Relaxed structures: amorphous Si48Y36Al16 oxide

A learned potential made each cell by melting and quenching, and DFT then relaxed it at 0 K.

A cell of the glass, with its volume free (Al6O66Si18Y14), relaxed in r2SCAN+rVV10:
104
Lattice="11.0937 0 0 0 11.0937 0 0 0 11.0937" pbc="T T T"
Si 4.861 2.811 0.106
O 8.688 3.054 0.091
Y 11.009 2.942 0.373
Si 6.954 7.977 0.407
O 5.458 7.261 0.48
O 8.104 6.889 0.582
O 0.742 0.68 0.836
O 6.034 2.053 0.873
Y 10.338 6.913 0.896
Y 3.739 8.912 1.025
O 3.58 2.867 1.098
Al 5.322 5.591 1.093
Si 2.76 4.26 1.274
O 7.062 8.957 1.681
Y 6.389 0.032 1.771
O 1.327 3.905 1.868
Y 7.903 3.665 2.02
O 3.813 5.274 2.002
O 1.638 9.311 1.995
O 9.375 5.282 2.218
O 6.496 5.346 2.333
O 0.884 6.671 2.363
Al 1.222 11 2.367
O 10.164 2.656 2.506
O 9.751 8.206 2.659
O 4.537 10.129 2.731
O 8.226 1.009 2.883
O 2.597 0.735 3.04
Y 7.973 6.897 3.01
Si 1.65 7.965 2.978
O 10.799 0.042 3.163
O 3.232 7.7 3.169
Si 9.813 1.267 3.29
Y 0.072 4.744 3.567
Si 3.992 0.248 3.685
O 5.387 1.137 3.667
Si 10.297 8.093 4.204
O 7.735 3.637 4.255
Y 3.847 5.925 4.33
O 0.798 8.423 4.308
O 1.956 5.16 4.593
O 9.919 6.507 4.566
Y 7.216 1.526 4.78
O 9.752 1.601 4.919
O 7.167 6.277 4.981
O 9.292 8.951 5.117
O 5.447 4.255 5.248
O 3.593 0.078 5.322
Si 7.058 4.702 5.291
O 11.056 3.706 5.717
O 1.253 1.373 5.775
O 3.601 2.649 5.853
Si 10.897 2.128 6.013
Si 2.812 1.256 6.14
O 7.798 0.09 6.263
O 3.486 6.452 6.394
Si 4.986 3.225 6.474
O 6.1 2.02 6.632
Al 8.877 9.823 6.557
O 7.708 4.474 6.749
Y 1.473 5.214 6.743
Y 9.124 6.403 6.732
O 0.11 7.101 6.857
O 8.106 8.469 7.409
O 10.411 10.171 7.362
O 10.39 1.63 7.467
Al 7.188 0.951 7.719
O 3.034 1.038 7.808
O 4.971 4.032 7.826
Al 3.967 7.384 7.761
O 5.473 8.329 8.012
O 2.857 8.748 8.045
O 2.234 3.583 8.081
O 10.165 5.072 8.187
Y 0.682 8.568 8.235
Si 6.984 7.946 8.441
Si 10.196 0.343 8.516
O 6.055 11.035 8.542
O 7.339 6.415 8.629
O 8.547 11.022 8.693
Y 6.766 4.378 8.836
Si 2.83 2.384 8.892
Y 4.1 10.303 8.901
O 7.538 2.246 8.982
O 1.424 6.141 8.963
O 4.005 6.359 9.175
Si 10.899 5.841 9.365
O 0.419 10.711 9.391
O 10.462 7.387 9.731
O 4.245 2.247 9.764
O 10.023 1.467 9.88
Al 6.944 10.488 9.945
O 1.685 1.857 9.962
O 7.251 8.688 9.958
Si 2.686 6.235 10.06
Si 8.454 1.741 10.262
Si 1.402 0.32 10.511
O 2.717 10.505 10.627
O 2.619 4.804 10.837
O 10.871 5.039 10.769
O 5.524 4.33 10.923
O 5.399 10.166 10.926
O 2.444 7.488 11.025
O 7.822 0.442 11.055

A cell of the glass, with its volume free (Al6O61Si17Y12), relaxed in r2SCAN+rVV10:
96
Lattice="10.8602 0 0 0 10.8602 0 0 0 10.8602" pbc="T T T"
O 7.679 3.294 0.243
O 0.55 6.835 0.248
O 9.673 4.675 0.255
O 4.691 7.384 0.463
Al 0.788 10.318 0.532
Si 8.651 0.054 0.568
Y 4.153 1.205 0.603
O 4.998 3.68 0.912
Si 3.359 6.636 1.024
O 1.689 0.802 1.187
O 7.136 7.389 1.245
Si 6.482 3.076 1.271
O 8.761 1.245 1.616
O 8.28 9.686 1.595
O 2.317 7.7 1.658
O 0.341 9.183 1.725
O 0.697 3.18 1.782
Si 0.544 7.574 1.765
O 6.092 1.629 1.857
Y 9.494 3.271 1.95
O 9.627 7.216 1.884
O 4.052 10.42 1.91
Si 8.316 8.133 2.051
Si 1.639 2.018 2.285
O 3.535 5.632 2.331
O 3.196 2.499 2.355
Al 4.066 3.993 2.426
O 7.032 4.122 2.419
O 0.675 6.818 3.249
O 4.549 8.099 3.235
Si 4.298 9.735 3.324
Y 7.393 0.63 3.528
O 8.102 8.103 3.662
O 1.278 1.597 3.837
O 9.503 1.693 3.948
O 9.552 4.345 3.856
O 4.899 4.059 4.027
Si 6.551 4.212 3.992
O 5.698 10.165 4.043
Y 2.719 7.209 4.069
Y 9.577 6.406 4.229
O 2.986 9.75 4.383
O 7.052 5.646 4.504
O 7.238 2.839 4.566
Y 6.16 7.744 4.658
Si 10.853 1.364 4.807
Al 8.991 3.133 5.013
O 7.98 0.089 5.503
O 0.214 10.784 5.467
O 1.343 8.173 5.628
Al 1.71 9.878 5.603
O 4.417 6.796 5.723
O 1.774 5.675 5.89
O 10.505 2.485 5.995
Y 3.802 4.632 6.252
O 8.55 4.116 6.412
O 10.141 6.771 6.456
Si 0.927 6.91 6.584
O 6.729 8.792 6.636
Si 7.525 10.237 6.831
O 5.801 4.042 7.247
O 7.049 6.268 7.182
Si 7.285 4.667 7.293
O 1.852 10.288 7.323
O 3.146 3.012 7.643
O 8.893 9.733 7.676
O 6.656 0.316 7.829
Y 5.047 7.532 7.796
Y 10.061 3.382 8.032
Y 8.478 7.619 7.997
O 1.376 7.225 8.104
O 3.721 5.688 8.229
Y 10.585 0.05 8.385
O 8.76 1.667 8.647
O 0.876 1.947 8.666
O 8.078 4.327 8.695
O 3.755 8.918 8.692
Si 2.645 10.026 8.725
Si 2.498 2.142 8.843
O 3.242 0.653 9.132
Si 7.197 1.192 9.097
Al 2.15 5.98 9.075
O 0.546 5.031 9.182
Y 4.766 4.01 9.44
O 6.585 7.951 9.452
O 5.929 2.094 9.595
O 9.128 6.516 9.72
O 1.391 9.865 9.777
O 3.034 2.851 10.199
O 7.464 0.146 10.345
Al 8.032 4.88 10.339
Si 10.485 5.822 10.312
O 6.391 5.573 10.389
O 2.902 5.733 10.631
O 10.058 10.718 10.622
Si 6.202 7.16 10.807

A cell of the glass, with its volume free (Al6O66Si18Y14), relaxed in r2SCAN+rVV10:
104
Lattice="11.0848 0 0 0 11.0848 0 0 0 11.0848" pbc="T T T"
O 2.954 0.153 0.05
O 3.776 5.07 0.368
Y 8.444 6.978 0.431
Al 9.545 1.702 0.518
O 8.317 2.928 0.615
O 5.44 9.363 0.632
Si 6.721 2.751 0.652
Y 7.447 10.365 0.669
O 0.187 2.154 0.782
Y 4.553 7.051 0.995
Al 3.991 10.195 1.121
O 6.367 1.229 1.201
Al 0.139 3.874 1.239
O 9.267 8.934 1.396
O 0.675 10.112 1.629
O 9.375 0.387 1.704
Si 3.207 4.435 1.7
O 2.991 8.766 1.662
O 6.061 3.646 1.869
O 1.571 4.64 1.924
Y 1.893 1.171 2.017
O 3.327 2.851 2.075
Si 10.129 10.093 2.09
O 8.229 5.622 2.208
O 3.854 0.245 2.443
Si 1.638 9.042 2.498
O 10.124 3.69 2.553
O 6.031 7.234 2.644
O 3.794 5.447 2.892
Y 5.152 1.864 3.017
O 0.814 7.749 2.955
Si 9.191 4.797 3.208
Y 6.234 5.182 3.42
O 10.327 10.062 3.697
Y 1.723 5.911 3.808
O 8.236 8.241 3.761
O 2.021 9.95 3.812
Si 6.662 8.125 3.86
O 5.901 9.53 3.854
O 10.23 5.827 3.975
O 1.251 1.539 4.261
O 8.176 4.178 4.352
Y 10.101 7.991 4.619
O 6.076 1.189 4.855
O 5.364 3.764 4.888
O 1.04 4.088 4.906
O 3.067 7.872 5.02
O 6.463 7.041 5.162
Si 2.778 9.463 5.192
Al 5.641 10.619 5.196
Y 10.895 0.224 5.369
Si 1.624 2.682 5.361
O 3.187 2.681 5.73
O 3.983 10.368 5.671
O 8.811 0.906 5.805
O 0.926 6.62 5.845
Y 7.285 2.839 5.996
O 3.458 5.275 6.049
Si 4.272 3.869 6.112
Y 10.465 5.063 6.07
O 9.527 9.516 6.17
O 1.475 9.771 6.222
Al 2.623 6.8 6.378
O 8.933 6.802 6.401
O 6.831 10.075 6.354
Si 7.287 6.589 6.537
Si 8.333 10.589 6.468
O 0.747 2.305 6.737
O 6.87 5.076 6.859
O 9.178 3.555 6.997
O 5.064 3.338 7.477
O 0.182 0.147 7.781
O 2.766 7.738 7.795
O 6.923 7.441 7.894
Si 1.146 9.814 7.864
O 8.576 10.619 8.108
O 7.095 1.72 8.172
Si 0.464 1.692 8.254
O 10.773 4.969 8.412
Y 9.182 8.341 8.383
O 0.189 8.689 8.357
Si 9.495 3.843 8.56
O 2.41 10.276 8.74
Al 5.46 2.18 8.795
O 4.146 5.789 8.761
O 4.202 1.07 8.943
O 10.317 2.455 8.992
Si 7.713 0.501 9.085
Y 6.163 5.152 9.083
Si 3.053 6.891 9.163
O 1.697 1.667 9.283
O 8.319 4.493 9.381
Y 5.83 8.644 9.491
Si 2.856 0.526 9.552
O 1.598 6.33 9.703
O 6.439 10.825 9.696
Si 0.065 5.861 9.793
O 9.984 6.98 9.916
O 3.767 7.929 10.191
O 7.92 8.742 10.208
O 8.706 0.723 10.344
O 5.963 3.061 10.276
O 6.343 6.657 10.733
O 10.816 4.905 11.031

A cell of the glass, with its volume free (Al5O63Si18Y13), relaxed in r2SCAN+rVV10:
99
Lattice="10.9269 0 0 0 10.9269 0 0 0 10.9269" pbc="T T T"
Si 0.936 0.677 0.05
O 9.951 8.722 -0.001
Y 6.187 3.295 0.185
O 8.181 1.948 0.44
O 4.638 7.664 0.491
Si 8.436 9.004 0.485
O 1.771 4.509 0.636
O 9.416 5.576 0.555
O 2.443 0.557 0.758
O 4.628 1.875 0.82
O 10.765 0.781 1.186
O 4.65 4.695 1.244
Al 9.065 0.813 1.444
O 8.001 7.728 1.396
O 8.301 10.219 1.526
O 7.19 4.561 1.831
Si 8.72 5.082 1.881
Y 3.04 3.374 1.955
Si 4.345 7.651 2.051
O 2.904 6.889 2.165
O 9.655 3.784 2.337
Al 5.683 5.041 2.624
O 5.449 6.754 2.93
O 4.452 9.023 2.898
Si 8.34 7.764 2.988
O 8.924 1.247 3.143
O 8.69 6.128 3.211
O 2.624 1.823 3.295
Y 2.847 10.654 3.334
O 1.308 9.194 3.408
O 9.688 8.488 3.531
Si 9.478 2.694 3.559
O 7.128 8.559 3.691
O 2.494 4.548 3.787
Al 2.415 6.285 3.791
O 5.362 3.931 3.902
O 0.666 6.667 4.059
Si 0.263 8.266 4.146
O 5.834 1.296 4.264
Al 5.401 8.126 4.302
O 10.775 2.902 4.454
O 8.299 3.384 4.47
Y 7.438 10.736 4.496
O 3.61 7.165 4.813
Si 5.396 2.696 4.936
Y 1.954 2.779 5.111
Y 9.995 5.113 5.088
O 2.003 0.313 5.256
O 5.296 9.703 5.273
O 6.177 7.235 5.681
O 0.156 8.478 5.786
O 4.086 2.72 5.925
O 8.433 1.125 6.022
Si 8.122 2.703 6.004
O 8.107 9.146 6.072
O 6.501 2.861 6.216
O 8.707 6.464 6.194
O 0.877 4.718 6.285
Si 7.592 7.631 6.424
Si 2.273 0.186 6.807
O 8.95 3.804 6.821
Y 4.326 6.609 6.762
Si 5.042 9.955 6.848
O 3.901 0.192 7.069
Si 0.867 8.382 7.221
O 1.721 1.623 7.384
O 5.932 5.196 7.448
O 1.841 9.662 7.403
O 1.664 6.916 7.453
O 4.556 8.615 7.602
Si 0.98 5.374 7.743
O 6.254 10.653 7.677
Y 5.171 1.981 7.912
O 7.392 7.661 8.055
Y 8.373 9.976 8.116
Y 8.33 5.334 8.307
O 10.669 8.6 8.413
O 10.565 5.61 8.608
O 1.848 4.306 8.679
Al 2.017 2.509 8.875
Si 5.424 5.126 8.976
O 4.356 6.369 9.11
O 9.191 0.698 9.2
O 6.893 2.157 9.2
O 4.697 3.727 9.321
O 3.404 1.563 9.419
O 9.122 3.443 9.485
Y 5.499 8.577 9.649
Si 8.438 2 9.712
O 6.733 5.217 9.921
Si 0.334 8.753 10
O 0.885 10.288 10.043
O 0.873 2.095 10.139
O 7.523 9.252 10.117
O 1.416 7.627 10.298
O 4.628 10.397 10.4
Y 10.84 4.311 10.518
Si 3.863 0.793 10.81
Y 2.925 6.184 10.885

A cell of the glass, with its volume free (Al7O64Si17Y13), relaxed in r2SCAN+rVV10:
101
Lattice="10.8519 0 0 0 10.8519 0 0 0 10.8519" pbc="T T T"
O 3.786 7.177 0.001
O 8.389 5.41 0.158
O 6.982 1.041 0.411
O 10.677 3.542 0.393
O 3.212 4.06 0.619
O 4.465 9.764 0.767
Si 9.361 4.423 0.936
O 1.326 10.125 0.901
Si 4.361 8.194 1.109
O 9.509 0.81 1.182
O 4.086 1.557 1.165
O 10.083 7.931 1.161
O 8.274 3.283 1.378
Si 4.137 3.114 1.627
O 5.643 3.741 1.636
O 5.8 7.588 1.554
Si 7.921 0.525 1.661
O 7.955 9.762 1.841
O 1.984 5.991 1.906
O 10.139 5.179 2.124
Y 2.995 10.785 2.179
Y 1.304 3.854 2.262
O 3.23 8.297 2.34
Al 7.09 8.365 2.456
Y 10.449 9.748 2.514
O 1.173 1.745 2.708
Al 10.005 6.818 2.772
O 7.458 1.196 3.034
Si 2.159 7.192 2.969
O 3.392 3.31 3.063
O 8.345 7.364 3.076
O 0.674 7.799 3.102
Y 7.335 3.268 3.458
O 1.357 10.362 3.689
O 6.43 8.801 4.058
O 4.112 10.424 4.132
Si 1.038 1.034 4.156
O 2.851 6.673 4.344
O 0.969 4.227 4.388
O 5.89 4.569 4.468
O 9.987 6.226 4.513
O 10.351 1.027 4.72
O 9.103 3.743 4.705
O 9.905 9.113 4.79
Si 5.178 9.4 4.846
Si 10.378 4.723 5.011
Y 3.342 4.027 5.105
O 2.141 1.485 5.273
Y 8.329 7.648 5.332
Al 3.823 0.699 5.55
O 4.404 8.164 5.617
O 1.591 8.44 5.678
O 4.561 2.238 5.789
Si 2.835 7.426 5.904
O 5.669 10.579 5.909
Si 6.219 4.902 6.009
Si 0.08 8.833 6.029
Si 9.923 0.666 6.265
O 6.893 6.348 6.29
O 8.324 0.418 6.391
O 2.468 5.905 6.525
O 10.501 4.846 6.628
O 6.992 3.667 6.759
O 4.784 4.952 6.768
O 0.061 10.302 6.808
O 10.255 7.656 6.941
O 3.109 10.605 6.911
Si 6.933 10.613 7.027
O 7.162 8.993 7.123
O 10.431 1.886 7.202
O 2.615 3.453 7.283
Y 8.954 3.496 7.593
O 3.097 7.954 7.607
Y 1.798 1.445 7.826
Y 5.525 7.529 7.757
Y 5.06 2.857 7.85
Si 2.519 4.957 7.868
Al 10.563 6.178 7.96
Si 3.249 9.508 8.109
O 6.414 0.762 8.184
O 8.987 5.532 8.435
O 1.104 5.186 8.633
O 4.703 9.454 8.795
O 3.678 1.535 8.943
O 3.567 5.262 9.065
O 2.048 9.968 9.134
O 6.304 6.328 9.308
Al 8.001 6.331 9.596
O 8.799 2.509 9.694
O 0.105 7.109 9.663
O 6.061 3.362 9.803
O 0.633 1.134 9.907
O 8.428 7.97 9.882
O 10.365 9.655 9.973
Y 5.105 0.433 10.108
Si 0.911 10.397 10.23
Si 9.92 8.145 10.407
Y 1.96 6.034 10.53
Al 10.104 1.901 10.722
Al 7.357 2.701 10.732
Y 5.166 5.208 10.75

A cell of the glass, with its volume free (Al5O63Si18Y13), relaxed in r2SCAN+rVV10:
99
Lattice="10.7416 0 0 0 10.7416 0 0 0 10.7416" pbc="T T T"
O 4.563 5.644 0.046
O 9.012 6.258 0.041
Si 9.812 0.42 0.135
O 10.46 9.687 0.165
O 1.957 6.149 0.264
Y 1.53 8.478 0.269
O 6.753 1.525 0.562
Si 5.341 2.362 0.618
O 1.666 3.509 0.592
Si 2.802 0.417 0.92
O 4.112 1.359 0.967
O 9.491 3.991 1.095
Si 6.702 7.638 1.237
Si 1.896 4.917 1.336
O 6.64 5.983 1.396
O 3.268 9.639 1.399
O 9.446 1.07 1.59
O 1.624 1.006 1.795
Al 5.089 5.138 1.797
O 5.401 3.353 1.911
O 5.403 8.381 1.898
O 8.055 8.158 1.989
O 3.319 5.071 2.083
Y 9.299 6.026 2.333
Y 0.283 2.631 2.358
O 1.347 7.988 2.365
O 0.792 5.068 2.5
Si 4.239 9.183 2.687
Al 8.508 0.907 3.054
O 4.315 10.634 3.463
O 5.23 5.543 3.583
O 6.87 1.095 3.744
O 9.97 7.758 3.721
O 9.152 2.368 3.813
O 3.629 8.211 3.829
Y 4.736 2.009 3.908
O 7.785 6.54 3.931
Si 0.819 8.224 3.857
Al 8.27 8.57 3.851
O 9.112 10.246 3.857
Y 2.95 5.967 4.012
O 2.947 3.592 4.319
O 6.633 9.265 4.32
Si 6.599 5.59 4.447
O 7.159 4.028 4.543
O 9.683 4.781 4.485
O 0.821 1.991 4.788
O 1.161 9.577 4.755
Si 8.722 3.539 4.856
O 1.245 6.995 4.88
Si 6.761 10.716 4.975
Si 2.153 2.664 5.417
Y 3.51 9.867 5.514
O 3.303 1.531 5.702
Y 9.909 6.558 5.735
O 8.569 8.283 5.7
Y 10.508 0.226 5.808
O 5.502 0.568 5.824
O 6.235 6.13 5.918
O 7.977 0.039 6.122
O 3.62 5.846 6.2
O 8.862 3.093 6.423
O 4.663 8.279 6.539
Si 4.949 6.709 6.673
O 1.851 3.554 6.78
Si 8.307 9.333 6.894
Al 2.363 5.172 7.199
O 0.851 6.033 7.277
O 1.118 0.655 7.635
O 6.207 3.688 7.551
O 9.725 9.605 7.603
Y 5.08 1.776 7.838
Al 7.846 3.132 7.84
O 3.538 10.218 7.795
O 9.189 6.552 7.934
O 7.248 8.899 8.003
O 5.21 6.515 8.251
Si 2.431 0.39 8.519
O 7.435 1.6 8.545
Si 10.646 6.27 8.572
O 3.09 1.873 8.779
Y 5.149 8.787 8.792
O 2.852 5.059 8.858
Y 1.235 2.931 9.218
O 5.649 0.118 9.414
O 8.23 4.064 9.354
O 10.655 4.805 9.405
Y 6.177 5.019 9.401
O 0.295 7.539 9.443
Y 8.889 8.398 9.612
O 3.303 7.763 9.668
Si 7.052 0.766 9.875
O 5.232 3.091 9.945
O 10.493 1.616 10.046
Si 3.271 6.181 9.971
O 2.285 10.651 10.134
O 8.347 10.607 10.234
Si 9.302 4.703 10.412
O 6.718 7.972 10.39
